Relaxed structures from a DFT study of a free-standing 1.16 nm thick (100) film of Ir (Fm-3m); 6 atomic layers, with 6.7 O atoms/nm² adsorbed in an ordered layer on the top face

They can include metastable forms, forms that only their symmetry keeps from distorting, and reference structures, such as a clean host or a free molecule. Many lattices were held, and may come from another functional.

A film (12 Ir and 1 O atoms), relaxed in PBEsol:
13
Lattice="2.724 2.724 0 -2.724 2.724 0 0 0 24.6" pbc="T T F"
Ir -1.353 1.365 7.614
Ir -1.352 4.089 7.614
Ir -2.716 2.726 9.421
Ir 0.008 2.726 9.415
Ir -1.358 1.362 11.343
Ir -1.358 4.087 11.343
Ir 2.724 2.724 13.241
Ir -0.001 2.723 13.265
Ir 1.356 1.36 15.182
Ir 1.356 4.085 15.182
Ir -0.009 2.722 16.969
Ir 2.714 2.722 17.078
O 2.67 2.726 18.841

A film (12 Ir and 1 O atoms), relaxed in PBEsol:
13
Lattice="2.724 2.724 0 -2.724 2.724 0 0 0 24.6" pbc="T T F"
Ir -1.344 4.034 7.638
Ir 1.368 4.034 7.638
Ir 0.013 2.668 9.444
Ir 0.013 5.399 9.444
Ir -1.353 4.034 11.368
Ir 1.379 4.034 11.368
Ir 0.014 2.678 13.285
Ir 0.014 5.39 13.286
Ir -1.328 4.034 15.194
Ir 1.358 4.034 15.194
Ir 0.016 2.739 17.076
Ir 0.016 5.329 17.076
O 0.018 1.311 18.368

A film (12 Ir and 1 O atoms), relaxed in r2SCAN:
13
Lattice="2.724 2.724 0 -2.724 2.724 0 0 0 24.6" pbc="T T F"
Ir -1.365 3.976 7.502
Ir 1.359 3.987 7.502
Ir 0 2.62 9.324
Ir -0.007 5.344 9.324
Ir -1.365 3.987 11.264
Ir 1.359 3.977 11.264
Ir -0.011 2.62 13.199
Ir 0.004 5.344 13.199
Ir -1.365 3.965 15.122
Ir 1.359 3.999 15.122
Ir -0.073 2.62 17.021
Ir 0.066 5.344 17.021
O 1.359 2.62 18.312
